Relaxed structures from a DFT study of an adlayer of PhEt on Ru(0001)

They can include metastable forms and reference structures, such as a clean host or a free molecule. Learned potentials proposed many of the starting structures, and made any amorphous part.

A slab (C8H10Ru100), relaxed in rev-vdW-DF2 with the first 50 atoms held:
118
Lattice="13.5531 0 0 -6.7765 11.7373 0 0 0 25" pbc="T T F"
Ru 0 1.565 6
Ru 2.711 1.565 6
Ru 5.421 1.565 6
Ru 8.132 1.565 6
Ru 10.842 1.565 6
Ru -1.355 3.912 6
Ru 1.355 3.912 6
Ru 4.066 3.912 6
Ru 6.777 3.912 6
Ru 9.487 3.912 6
Ru -2.711 6.26 6
Ru 0 6.26 6
Ru 2.711 6.26 6
Ru 5.421 6.26 6
Ru 8.132 6.26 6
Ru -4.066 8.607 6
Ru -1.355 8.607 6
Ru 1.355 8.607 6
Ru 4.066 8.607 6
Ru 6.776 8.607 6
Ru -5.421 10.955 6
Ru -2.711 10.955 6
Ru 0 10.955 6
Ru 2.711 10.955 6
Ru 5.421 10.955 6
Ru 1.355 0.782 8.138
Ru 4.066 0.782 8.138
Ru 6.777 0.782 8.138
Ru 9.487 0.782 8.138
Ru 12.198 0.782 8.138
Ru 0 3.13 8.138
Ru 2.711 3.13 8.138
Ru 5.421 3.13 8.138
Ru 8.132 3.13 8.138
Ru 10.843 3.13 8.138
Ru -1.355 5.477 8.138
Ru 1.355 5.477 8.138
Ru 4.066 5.477 8.138
Ru 6.777 5.477 8.138
Ru 9.487 5.477 8.138
Ru -2.711 7.825 8.138
Ru 0 7.825 8.138
Ru 2.711 7.825 8.138
Ru 5.421 7.825 8.138
Ru 8.132 7.825 8.138
Ru -4.066 10.172 8.138
Ru -1.355 10.172 8.138
Ru 1.355 10.172 8.138
Ru 4.066 10.172 8.138
Ru 6.777 10.172 8.138
Ru -0.002 1.564 10.277
Ru 2.71 1.564 10.274
Ru 5.422 1.564 10.277
Ru 8.132 1.568 10.261
Ru 10.841 1.566 10.263
Ru -1.357 3.913 10.278
Ru 1.357 3.911 10.278
Ru 4.063 3.912 10.278
Ru 6.776 3.912 10.278
Ru 9.485 3.913 10.266
Ru -2.714 6.26 10.277
Ru 0 6.262 10.278
Ru 2.71 6.26 10.269
Ru 5.419 6.263 10.28
Ru 8.132 6.262 10.275
Ru -4.066 8.614 10.273
Ru -1.357 8.609 10.273
Ru 1.353 8.605 10.278
Ru 4.069 8.606 10.278
Ru 6.777 8.609 10.273
Ru -5.417 10.953 10.274
Ru -2.716 10.952 10.273
Ru -0.002 10.959 10.276
Ru 2.709 10.954 10.276
Ru 5.422 10.958 10.275
Ru 1.358 0.784 12.34
Ru 4.065 0.783 12.339
Ru 6.749 0.77 12.328
Ru 12.228 0.767 12.328
Ru 0.033 3.14 12.331
Ru 2.712 3.124 12.344
Ru 5.386 3.138 12.33
Ru -1.33 5.5 12.332
Ru 1.357 5.478 12.338
Ru 4.061 5.479 12.34
Ru 6.747 5.5 12.33
Ru 9.491 5.515 12.326
Ru -2.708 7.827 12.338
Ru -0.006 7.827 12.342
Ru 2.711 7.822 12.338
Ru 5.427 7.829 12.344
Ru 8.131 7.833 12.336
Ru 1.348 10.135 12.329
Ru 4.075 10.137 12.329
Ru -4.065 10.172 12.345
Ru -1.354 10.172 12.339
Ru 6.775 10.171 12.34
Ru 9.487 0.726 12.419
Ru 8.093 3.166 12.44
Ru 10.883 3.152 12.43
C 10.182 1.048 14.52
C 8.753 1.062 14.514
C 8.034 2.336 14.526
C 10.921 2.308 14.52
C 10.21 3.549 14.529
C 8.742 3.581 14.566
H 8.224 0.185 14.897
H 10.692 0.163 14.911
H 7.013 2.324 14.921
H 11.943 2.293 14.908
H 10.727 4.428 14.926
H 8.585 5.703 14.931
H 7.042 4.837 15.001
C 8.111 4.763 15.276
C 8.252 4.648 16.8
H 9.31 4.597 17.098
H 7.75 3.744 17.174
H 7.802 5.52 17.295

A slab (C8H10Ru100), relaxed in rev-vdW-DF2 with the first 50 atoms held:
118
Lattice="13.5531 0 0 -6.7765 11.7373 0 0 0 25" pbc="T T F"
Ru 0 1.565 6
Ru 2.711 1.565 6
Ru 5.421 1.565 6
Ru 8.132 1.565 6
Ru 10.842 1.565 6
Ru -1.355 3.912 6
Ru 1.355 3.912 6
Ru 4.066 3.912 6
Ru 6.777 3.912 6
Ru 9.487 3.912 6
Ru -2.711 6.26 6
Ru 0 6.26 6
Ru 2.711 6.26 6
Ru 5.421 6.26 6
Ru 8.132 6.26 6
Ru -4.066 8.607 6
Ru -1.355 8.607 6
Ru 1.355 8.607 6
Ru 4.066 8.607 6
Ru 6.776 8.607 6
Ru -5.421 10.955 6
Ru -2.711 10.955 6
Ru 0 10.955 6
Ru 2.711 10.955 6
Ru 5.421 10.955 6
Ru 1.355 0.782 8.138
Ru 4.066 0.782 8.138
Ru 6.777 0.782 8.138
Ru 9.487 0.782 8.138
Ru 12.198 0.782 8.138
Ru 0 3.13 8.138
Ru 2.711 3.13 8.138
Ru 5.421 3.13 8.138
Ru 8.132 3.13 8.138
Ru 10.843 3.13 8.138
Ru -1.355 5.477 8.138
Ru 1.355 5.477 8.138
Ru 4.066 5.477 8.138
Ru 6.777 5.477 8.138
Ru 9.487 5.477 8.138
Ru -2.711 7.825 8.138
Ru 0 7.825 8.138
Ru 2.711 7.825 8.138
Ru 5.421 7.825 8.138
Ru 8.132 7.825 8.138
Ru -4.066 10.172 8.138
Ru -1.355 10.172 8.138
Ru 1.355 10.172 8.138
Ru 4.066 10.172 8.138
Ru 6.777 10.172 8.138
Ru 9.486 3.913 10.244
Ru 0 1.565 10.266
Ru 2.711 1.563 10.273
Ru 5.417 1.566 10.266
Ru 8.135 1.565 10.276
Ru 10.838 1.566 10.277
Ru -1.358 3.916 10.277
Ru 1.355 3.91 10.28
Ru 4.063 3.911 10.277
Ru 6.772 3.917 10.274
Ru -2.709 6.257 10.276
Ru 0 6.259 10.284
Ru 2.708 6.261 10.275
Ru 5.418 6.262 10.285
Ru 8.126 6.262 10.274
Ru -4.069 8.61 10.266
Ru -1.357 8.609 10.276
Ru 1.355 8.608 10.276
Ru 4.064 8.609 10.275
Ru 6.776 8.611 10.277
Ru -5.419 10.956 10.273
Ru -2.713 10.956 10.275
Ru -0.002 10.955 10.277
Ru 2.711 10.955 10.285
Ru 5.423 10.956 10.28
Ru 1.361 0.779 12.339
Ru 4.067 0.783 12.343
Ru 6.747 0.76 12.33
Ru 12.229 0.751 12.333
Ru 0.043 3.118 12.333
Ru 2.714 3.128 12.342
Ru 5.388 3.119 12.333
Ru 1.357 5.473 12.342
Ru 4.066 5.472 12.34
Ru 6.728 5.506 12.347
Ru -0.006 7.826 12.34
Ru 2.71 7.825 12.341
Ru 5.426 7.827 12.34
Ru -2.705 7.862 12.33
Ru 8.123 7.86 12.333
Ru -4.065 10.171 12.342
Ru -1.353 10.171 12.341
Ru 1.351 10.177 12.34
Ru 4.07 10.173 12.342
Ru 6.78 10.171 12.342
Ru 9.49 0.734 12.355
Ru 8.103 3.114 12.365
Ru 10.882 3.106 12.402
Ru -1.312 5.5 12.356
Ru 9.485 5.512 12.366
C 9.58 2.447 14.434
C 10.816 4.577 14.427
C 10.851 3.133 14.544
C 8.318 3.155 14.509
C 8.335 4.594 14.483
C 9.575 5.322 14.51
H 9.57 1.382 14.719
H -1.816 5.116 14.709
H 7.421 5.124 14.781
H 7.454 2.643 14.94
H -0.599 2.937 14.934
H 9.594 6.327 14.937
H 12.063 1.407 14.952
C 12.003 2.47 15.262
C 11.873 2.565 16.787
H 10.951 2.076 17.136
H -1.706 3.615 17.115
H -0.828 2.076 17.278

A slab (C8H10Ru100), relaxed in rev-vdW-DF2 with the first 50 atoms held:
118
Lattice="13.5531 0 0 -6.7765 11.7373 0 0 0 25" pbc="T T F"
Ru 0 1.565 6
Ru 2.711 1.565 6
Ru 5.421 1.565 6
Ru 8.132 1.565 6
Ru 10.842 1.565 6
Ru -1.355 3.912 6
Ru 1.355 3.912 6
Ru 4.066 3.912 6
Ru 6.777 3.912 6
Ru 9.487 3.912 6
Ru -2.711 6.26 6
Ru 0 6.26 6
Ru 2.711 6.26 6
Ru 5.421 6.26 6
Ru 8.132 6.26 6
Ru -4.066 8.607 6
Ru -1.355 8.607 6
Ru 1.355 8.607 6
Ru 4.066 8.607 6
Ru 6.776 8.607 6
Ru -5.421 10.955 6
Ru -2.711 10.955 6
Ru 0 10.955 6
Ru 2.711 10.955 6
Ru 5.421 10.955 6
Ru 1.355 0.782 8.138
Ru 4.066 0.782 8.138
Ru 6.777 0.782 8.138
Ru 9.487 0.782 8.138
Ru 12.198 0.782 8.138
Ru 0 3.13 8.138
Ru 2.711 3.13 8.138
Ru 5.421 3.13 8.138
Ru 8.132 3.13 8.138
Ru 10.843 3.13 8.138
Ru -1.355 5.477 8.138
Ru 1.355 5.477 8.138
Ru 4.066 5.477 8.138
Ru 6.777 5.477 8.138
Ru 9.487 5.477 8.138
Ru -2.711 7.825 8.138
Ru 0 7.825 8.138
Ru 2.711 7.825 8.138
Ru 5.421 7.825 8.138
Ru 8.132 7.825 8.138
Ru -4.066 10.172 8.138
Ru -1.355 10.172 8.138
Ru 1.355 10.172 8.138
Ru 4.066 10.172 8.138
Ru 6.777 10.172 8.138
Ru -0.002 1.564 10.278
Ru 2.711 1.565 10.283
Ru 5.424 1.566 10.285
Ru 8.131 1.563 10.277
Ru 10.841 1.568 10.283
Ru -1.355 3.915 10.276
Ru 1.357 3.915 10.269
Ru 4.065 3.913 10.272
Ru 6.775 3.914 10.277
Ru 9.488 3.913 10.273
Ru -2.708 6.259 10.277
Ru 0.002 6.261 10.274
Ru 2.708 6.263 10.273
Ru 5.419 6.264 10.276
Ru 8.134 6.26 10.284
Ru -4.068 8.605 10.273
Ru -1.354 8.61 10.268
Ru 1.356 8.604 10.274
Ru 4.063 8.608 10.265
Ru 6.78 8.605 10.274
Ru -5.422 10.957 10.252
Ru -2.713 10.954 10.284
Ru -0.002 10.954 10.273
Ru 2.71 10.953 10.275
Ru 5.417 10.959 10.274
Ru 6.802 0.778 12.337
Ru 9.488 0.775 12.339
Ru 8.133 3.13 12.339
Ru 10.85 3.13 12.34
Ru -0.01 3.168 12.333
Ru 2.706 3.185 12.33
Ru 5.435 3.155 12.333
Ru -1.352 5.48 12.341
Ru 1.357 5.478 12.341
Ru 4.07 5.478 12.34
Ru 6.771 5.484 12.339
Ru 9.493 5.481 12.341
Ru -2.679 7.797 12.333
Ru 0 7.827 12.341
Ru 2.713 7.824 12.342
Ru 5.392 7.801 12.331
Ru -1.312 10.144 12.331
Ru 1.355 10.174 12.342
Ru 4.026 10.16 12.33
Ru 1.35 0.826 12.373
Ru 4.11 0.807 12.383
Ru 12.15 0.807 12.352
Ru 8.139 7.773 12.351
Ru -4.037 10.148 12.37
Ru 6.742 10.155 12.371
H 4.592 0.964 14.216
C -5.378 9.541 14.446
C 6.834 11.612 14.439
C 1.262 0.671 14.538
C 6.885 10.178 14.52
C -4.161 10.314 14.526
C 2.546 0.024 14.567
H 12.665 0.369 14.711
H 8.235 8.478 14.723
H 1.166 1.681 14.939
H 6.036 9.627 14.931
C 3.771 0.773 15.022
H 3.033 2.832 15.037
H -3.276 9.834 14.954
H 4.355 0.097 15.672
C 3.547 2.116 15.702
H 4.513 2.568 15.967
H 2.952 1.998 16.62

A slab (C8H10Ru100), relaxed in rev-vdW-DF2 with the first 50 atoms held:
118
Lattice="13.5531 0 0 -6.7765 11.7373 0 0 0 25" pbc="T T F"
Ru 0 1.565 6
Ru 2.711 1.565 6
Ru 5.421 1.565 6
Ru 8.132 1.565 6
Ru 10.842 1.565 6
Ru -1.355 3.912 6
Ru 1.355 3.912 6
Ru 4.066 3.912 6
Ru 6.777 3.912 6
Ru 9.487 3.912 6
Ru -2.711 6.26 6
Ru 0 6.26 6
Ru 2.711 6.26 6
Ru 5.421 6.26 6
Ru 8.132 6.26 6
Ru -4.066 8.607 6
Ru -1.355 8.607 6
Ru 1.355 8.607 6
Ru 4.066 8.607 6
Ru 6.776 8.607 6
Ru -5.421 10.955 6
Ru -2.711 10.955 6
Ru 0 10.955 6
Ru 2.711 10.955 6
Ru 5.421 10.955 6
Ru 1.355 0.782 8.138
Ru 4.066 0.782 8.138
Ru 6.777 0.782 8.138
Ru 9.487 0.782 8.138
Ru 12.198 0.782 8.138
Ru 0 3.13 8.138
Ru 2.711 3.13 8.138
Ru 5.421 3.13 8.138
Ru 8.132 3.13 8.138
Ru 10.843 3.13 8.138
Ru -1.355 5.477 8.138
Ru 1.355 5.477 8.138
Ru 4.066 5.477 8.138
Ru 6.777 5.477 8.138
Ru 9.487 5.477 8.138
Ru -2.711 7.825 8.138
Ru 0 7.825 8.138
Ru 2.711 7.825 8.138
Ru 5.421 7.825 8.138
Ru 8.132 7.825 8.138
Ru -4.066 10.172 8.138
Ru -1.355 10.172 8.138
Ru 1.355 10.172 8.138
Ru 4.066 10.172 8.138
Ru 6.777 10.172 8.138
Ru 8.13 1.566 10.245
Ru 0.001 1.563 10.278
Ru 2.709 1.564 10.279
Ru 5.422 1.568 10.278
Ru 10.845 1.569 10.274
Ru -1.354 3.913 10.285
Ru 1.355 3.913 10.275
Ru 4.064 3.913 10.284
Ru 6.773 3.911 10.277
Ru 9.492 3.913 10.273
Ru -2.712 6.262 10.277
Ru 0.001 6.26 10.276
Ru 2.709 6.261 10.276
Ru 5.421 6.263 10.276
Ru 8.131 6.263 10.266
Ru -4.069 8.609 10.274
Ru -1.357 8.609 10.28
Ru 1.355 8.607 10.284
Ru 4.068 8.608 10.277
Ru 6.778 8.609 10.274
Ru -5.422 10.953 10.273
Ru -2.714 10.955 10.267
Ru 0.004 10.956 10.277
Ru 2.707 10.954 10.276
Ru 5.422 10.955 10.265
Ru 1.353 0.781 12.342
Ru 4.025 0.773 12.334
Ru 12.234 0.769 12.333
Ru 0 3.123 12.341
Ru 2.709 3.127 12.341
Ru 10.888 3.154 12.349
Ru -1.361 5.48 12.34
Ru 1.357 5.477 12.34
Ru 4.071 5.479 12.34
Ru 6.768 5.514 12.332
Ru 9.492 5.514 12.331
Ru -2.711 7.822 12.341
Ru -0.004 7.826 12.341
Ru 2.715 7.829 12.341
Ru 5.422 7.825 12.342
Ru 8.132 7.824 12.342
Ru -1.386 10.144 12.333
Ru 4.096 10.147 12.331
Ru -4.072 10.168 12.339
Ru 6.774 10.173 12.342
Ru 6.737 0.758 12.4
Ru 9.517 0.767 12.367
Ru 5.375 3.156 12.354
Ru 8.134 3.164 12.367
Ru 1.356 10.122 12.355
C 8.051 0.098 14.434
C 6.823 2.233 14.433
C 6.782 0.789 14.543
C 9.315 0.8 14.511
C 9.304 2.239 14.479
C 8.066 2.972 14.511
H 5.905 2.775 14.717
H 1.28 10.769 14.718
H 10.222 2.767 14.772
H 10.178 0.284 14.938
H 8.055 3.977 14.939
H 4.681 0.601 14.954
H -1.211 10.805 14.959
C 5.633 0.129 15.27
C 5.782 0.219 16.795
H 5.814 1.268 17.127
H -0.07 11.464 17.131
H -1.843 11.467 17.294

A slab (C16H20Ru100), relaxed in rev-vdW-DF2 with the first 50 atoms held:
136
Lattice="13.5531 0 0 -6.7765 11.7373 0 0 0 25" pbc="T T F"
Ru 0 1.565 6
Ru 2.711 1.565 6
Ru 5.421 1.565 6
Ru 8.132 1.565 6
Ru 10.842 1.565 6
Ru -1.355 3.912 6
Ru 1.355 3.912 6
Ru 4.066 3.912 6
Ru 6.777 3.912 6
Ru 9.487 3.912 6
Ru -2.711 6.26 6
Ru 0 6.26 6
Ru 2.711 6.26 6
Ru 5.421 6.26 6
Ru 8.132 6.26 6
Ru -4.066 8.607 6
Ru -1.355 8.607 6
Ru 1.355 8.607 6
Ru 4.066 8.607 6
Ru 6.776 8.607 6
Ru -5.421 10.955 6
Ru -2.711 10.955 6
Ru 0 10.955 6
Ru 2.711 10.955 6
Ru 5.421 10.955 6
Ru 1.355 0.782 8.138
Ru 4.066 0.782 8.138
Ru 6.777 0.782 8.138
Ru 9.487 0.782 8.138
Ru 12.198 0.782 8.138
Ru 0 3.13 8.138
Ru 2.711 3.13 8.138
Ru 5.421 3.13 8.138
Ru 8.132 3.13 8.138
Ru 10.843 3.13 8.138
Ru -1.355 5.477 8.138
Ru 1.355 5.477 8.138
Ru 4.066 5.477 8.138
Ru 6.777 5.477 8.138
Ru 9.487 5.477 8.138
Ru -2.711 7.825 8.138
Ru 0 7.825 8.138
Ru 2.711 7.825 8.138
Ru 5.421 7.825 8.138
Ru 8.132 7.825 8.138
Ru -4.066 10.172 8.138
Ru -1.355 10.172 8.138
Ru 1.355 10.172 8.138
Ru 4.066 10.172 8.138
Ru 6.777 10.172 8.138
Ru 9.489 3.912 10.247
Ru -2.715 10.953 10.246
Ru -0.003 1.566 10.276
Ru 2.707 1.561 10.271
Ru 5.422 1.565 10.261
Ru 8.141 1.565 10.289
Ru 10.839 1.567 10.279
Ru -1.358 3.914 10.281
Ru 1.361 3.916 10.276
Ru 4.062 3.912 10.265
Ru 6.773 3.92 10.277
Ru -2.71 6.254 10.291
Ru 0.001 6.259 10.287
Ru 2.709 6.263 10.273
Ru 5.416 6.263 10.28
Ru 8.124 6.258 10.274
Ru -4.065 8.61 10.269
Ru -1.36 8.61 10.279
Ru 1.357 8.608 10.264
Ru 4.065 8.607 10.273
Ru 6.775 8.612 10.268
Ru -5.413 10.955 10.277
Ru 0.003 10.957 10.269
Ru 2.714 10.953 10.285
Ru 5.425 10.955 10.286
Ru 12.229 0.748 12.335
Ru 1.324 0.805 12.347
Ru 6.788 0.77 12.328
Ru 0.05 3.118 12.332
Ru 2.715 3.171 12.327
Ru 5.391 3.156 12.319
Ru -1.312 5.503 12.348
Ru 1.363 5.479 12.341
Ru 4.069 5.469 12.339
Ru 6.723 5.503 12.342
Ru -2.7 7.813 12.335
Ru 0.021 7.802 12.331
Ru 2.707 7.826 12.341
Ru 5.415 7.825 12.336
Ru 8.089 7.83 12.326
Ru 1.391 10.161 12.33
Ru 4.068 10.172 12.343
Ru 6.744 10.16 12.335
Ru 9.483 0.729 12.361
Ru 4.064 0.818 12.365
Ru 8.099 3.116 12.361
Ru 10.903 3.112 12.442
Ru 9.483 5.495 12.366
Ru -4.099 10.13 12.439
Ru -1.326 10.163 12.371
C 2.809 0.015 14.402
C 9.499 2.363 14.396
C 4.106 0.65 14.501
C 8.276 3.137 14.498
C 10.856 4.406 14.472
C 8.373 4.573 14.482
C 9.654 5.225 14.503
C -2.932 9.524 14.478
C -1.606 10.12 14.517
C -1.495 11.55 14.479
C 10.806 2.97 14.59
H 8.039 7.817 14.637
C -4.135 10.317 14.583
H 1.939 0.636 14.68
H 9.424 1.293 14.668
H 0.118 3.159 14.692
H 6.239 0.259 14.78
H -1.762 4.906 14.761
H 7.49 5.152 14.784
H -2.992 8.469 14.779
H 11.997 1.199 14.86
H 4.173 1.653 14.93
H 7.387 2.673 14.933
H -0.787 9.532 14.938
H 7.292 10.265 14.883
H 9.73 6.215 14.956
C 11.832 2.171 15.377
C -5.349 9.868 15.38
C -0.388 2.854 15.634
C 8.053 8.373 15.603
H 7.098 8.149 16.098
H 0.302 2.17 16.151
H 8.867 7.963 16.22
H -0.494 3.759 16.251
H 11.371 1.912 16.35
H -5.304 10.371 16.367

A slab (C16H20Ru100), relaxed in rev-vdW-DF2 with the first 50 atoms held:
136
Lattice="13.5531 0 0 -6.7765 11.7373 0 0 0 25" pbc="T T F"
Ru 0 1.565 6
Ru 2.711 1.565 6
Ru 5.421 1.565 6
Ru 8.132 1.565 6
Ru 10.842 1.565 6
Ru -1.355 3.912 6
Ru 1.355 3.912 6
Ru 4.066 3.912 6
Ru 6.777 3.912 6
Ru 9.487 3.912 6
Ru -2.711 6.26 6
Ru 0 6.26 6
Ru 2.711 6.26 6
Ru 5.421 6.26 6
Ru 8.132 6.26 6
Ru -4.066 8.607 6
Ru -1.355 8.607 6
Ru 1.355 8.607 6
Ru 4.066 8.607 6
Ru 6.776 8.607 6
Ru -5.421 10.955 6
Ru -2.711 10.955 6
Ru 0 10.955 6
Ru 2.711 10.955 6
Ru 5.421 10.955 6
Ru 1.355 0.782 8.138
Ru 4.066 0.782 8.138
Ru 6.777 0.782 8.138
Ru 9.487 0.782 8.138
Ru 12.198 0.782 8.138
Ru 0 3.13 8.138
Ru 2.711 3.13 8.138
Ru 5.421 3.13 8.138
Ru 8.132 3.13 8.138
Ru 10.843 3.13 8.138
Ru -1.355 5.477 8.138
Ru 1.355 5.477 8.138
Ru 4.066 5.477 8.138
Ru 6.777 5.477 8.138
Ru 9.487 5.477 8.138
Ru -2.711 7.825 8.138
Ru 0 7.825 8.138
Ru 2.711 7.825 8.138
Ru 5.421 7.825 8.138
Ru 8.132 7.825 8.138
Ru -4.066 10.172 8.138
Ru -1.355 10.172 8.138
Ru 1.355 10.172 8.138
Ru 4.066 10.172 8.138
Ru 6.777 10.172 8.138
Ru 6.775 8.606 10.243
Ru -0.002 10.956 10.246
Ru 0 1.567 10.265
Ru 2.709 1.567 10.286
Ru 5.421 1.562 10.28
Ru 8.133 1.561 10.28
Ru 10.844 1.566 10.285
Ru -1.353 3.911 10.273
Ru 1.352 3.911 10.273
Ru 4.065 3.915 10.282
Ru 6.777 3.913 10.277
Ru 9.489 3.913 10.281
Ru -2.712 6.26 10.266
Ru 0.001 6.255 10.283
Ru 2.712 6.259 10.268
Ru 5.427 6.263 10.275
Ru 8.128 6.261 10.274
Ru -4.063 8.609 10.261
Ru -1.35 8.601 10.277
Ru 1.352 8.601 10.277
Ru 4.067 8.607 10.266
Ru -5.417 10.952 10.273
Ru -2.707 10.958 10.291
Ru 2.708 10.959 10.288
Ru 5.42 10.95 10.278
Ru 1.364 0.815 12.329
Ru 12.189 0.815 12.33
Ru 0.002 3.126 12.341
Ru 2.713 3.13 12.341
Ru 10.842 3.133 12.342
Ru 5.403 3.171 12.333
Ru 8.147 3.175 12.331
Ru -1.363 5.481 12.341
Ru 1.357 5.476 12.338
Ru 4.034 5.453 12.332
Ru 9.521 5.457 12.332
Ru -2.704 7.785 12.322
Ru 0 7.766 12.348
Ru 2.697 7.788 12.323
Ru -4.062 10.184 12.335
Ru 4.065 10.182 12.341
Ru 4.017 0.81 12.357
Ru 6.78 0.834 12.411
Ru 9.538 0.805 12.355
Ru 6.779 5.434 12.351
Ru 5.381 7.798 12.409
Ru 8.162 7.808 12.368
Ru -1.38 10.148 12.37
Ru 1.379 10.153 12.365
Ru 6.781 10.207 12.37
C 5.529 0.046 14.431
C 7.991 0.037 14.436
C 6.692 7.166 14.438
C 5.451 9.295 14.426
C 5.419 7.848 14.547
C 7.954 7.875 14.509
C 7.93 9.317 14.479
C -0.026 9.624 14.48
C 6.689 10.042 14.515
C -1.274 10.337 14.512
C 1.231 10.327 14.507
C 6.763 0.795 14.553
H 4.603 0.578 14.712
H 8.919 0.561 14.721
H 6.706 6.101 14.724
H 4.533 9.835 14.716
H -0.03 8.566 14.776
H -4.713 9.855 14.777
H 8.817 7.366 14.944
H -2.15 9.848 14.946
H 6.669 11.051 14.934
H 5.887 2.711 14.971
H 7.657 2.697 14.991
H 4.236 6.119 15.015
H 3.32 7.624 14.953
H 2.096 9.835 14.959
C 6.765 2.113 15.291
C 4.283 7.19 15.294
C 6.744 1.925 16.814
C 4.418 7.337 16.815
H 5.845 1.376 17.131
H 4.434 8.398 17.11
H 7.625 1.358 17.153
H 5.35 6.875 17.173
H 6.749 2.898 17.327
H 3.576 6.852 17.33

A slab (C16H20Ru100), relaxed in rev-vdW-DF2 with the first 50 atoms held:
136
Lattice="13.5531 0 0 -6.7765 11.7373 0 0 0 25" pbc="T T F"
Ru 0 1.565 6
Ru 2.711 1.565 6
Ru 5.421 1.565 6
Ru 8.132 1.565 6
Ru 10.842 1.565 6
Ru -1.355 3.912 6
Ru 1.355 3.912 6
Ru 4.066 3.912 6
Ru 6.777 3.912 6
Ru 9.487 3.912 6
Ru -2.711 6.26 6
Ru 0 6.26 6
Ru 2.711 6.26 6
Ru 5.421 6.26 6
Ru 8.132 6.26 6
Ru -4.066 8.607 6
Ru -1.355 8.607 6
Ru 1.355 8.607 6
Ru 4.066 8.607 6
Ru 6.776 8.607 6
Ru -5.421 10.955 6
Ru -2.711 10.955 6
Ru 0 10.955 6
Ru 2.711 10.955 6
Ru 5.421 10.955 6
Ru 1.355 0.782 8.138
Ru 4.066 0.782 8.138
Ru 6.777 0.782 8.138
Ru 9.487 0.782 8.138
Ru 12.198 0.782 8.138
Ru 0 3.13 8.138
Ru 2.711 3.13 8.138
Ru 5.421 3.13 8.138
Ru 8.132 3.13 8.138
Ru 10.843 3.13 8.138
Ru -1.355 5.477 8.138
Ru 1.355 5.477 8.138
Ru 4.066 5.477 8.138
Ru 6.777 5.477 8.138
Ru 9.487 5.477 8.138
Ru -2.711 7.825 8.138
Ru 0 7.825 8.138
Ru 2.711 7.825 8.138
Ru 5.421 7.825 8.138
Ru 8.132 7.825 8.138
Ru -4.066 10.172 8.138
Ru -1.355 10.172 8.138
Ru 1.355 10.172 8.138
Ru 4.066 10.172 8.138
Ru 6.777 10.172 8.138
Ru 6.773 8.605 10.247
Ru -0.003 10.96 10.246
Ru -0.001 1.566 10.265
Ru 2.71 1.567 10.284
Ru 5.421 1.563 10.282
Ru 8.13 1.56 10.281
Ru 10.843 1.565 10.286
Ru -1.354 3.91 10.273
Ru 1.352 3.911 10.274
Ru 4.061 3.921 10.281
Ru 6.776 3.912 10.277
Ru 9.488 3.91 10.28
Ru -2.712 6.259 10.265
Ru 0 6.254 10.281
Ru 2.713 6.258 10.27
Ru 5.426 6.267 10.275
Ru 8.126 6.259 10.271
Ru -4.066 8.608 10.263
Ru -1.351 8.599 10.275
Ru 1.346 8.602 10.273
Ru 4.066 8.607 10.266
Ru 5.422 10.949 10.279
Ru -5.417 10.954 10.27
Ru -2.705 10.958 10.292
Ru 2.707 10.96 10.29
Ru 1.362 0.816 12.33
Ru 12.188 0.805 12.332
Ru 0 3.125 12.341
Ru 2.704 3.131 12.338
Ru 10.842 3.131 12.342
Ru 5.407 3.175 12.333
Ru 8.148 3.176 12.334
Ru 6.791 5.441 12.348
Ru -1.361 5.481 12.34
Ru 1.355 5.471 12.336
Ru 4.036 5.46 12.332
Ru 9.528 5.454 12.329
Ru -2.705 7.789 12.321
Ru -0.006 7.765 12.344
Ru 2.693 7.787 12.323
Ru -4.061 10.19 12.332
Ru 4.067 10.18 12.332
Ru 4.018 0.807 12.351
Ru 6.768 0.846 12.445
Ru 9.534 0.803 12.359
Ru 5.368 7.815 12.436
Ru 8.162 7.802 12.366
Ru -1.375 10.151 12.367
Ru 1.374 10.154 12.355
Ru 6.787 10.199 12.376
C 8.036 0.051 14.394
C 6.862 7.115 14.399
C 5.585 0.115 14.463
C 8.049 7.936 14.502
C 5.421 9.107 14.485
C 7.891 9.371 14.484
C -0.02 9.661 14.484
C 6.589 9.972 14.522
C 1.249 10.34 14.488
C -1.25 10.4 14.509
C 6.831 0.835 14.594
H 5.249 3.249 14.637
C 5.526 7.67 14.579
H 8.983 0.549 14.672
H 4.662 0.648 14.741
H 6.98 6.051 14.673
H 2.663 7.683 14.66
H 4.426 5.842 14.846
H -0.044 8.606 14.788
H 4.473 9.568 14.792
H -4.805 9.989 14.784
H 7.752 2.741 14.944
H 8.957 7.504 14.929
H 2.109 9.845 14.94
H -2.136 9.931 14.945
H 6.477 10.974 14.943
C 6.964 2.111 15.407
C 4.541 6.819 15.365
C 5.698 2.928 15.604
C 3.169 7.421 15.616
H 4.919 2.373 16.149
H 2.514 6.694 16.116
H 5.917 3.848 16.166
H 3.223 8.326 16.24
H 5.008 6.584 16.342
H 7.357 1.822 16.402
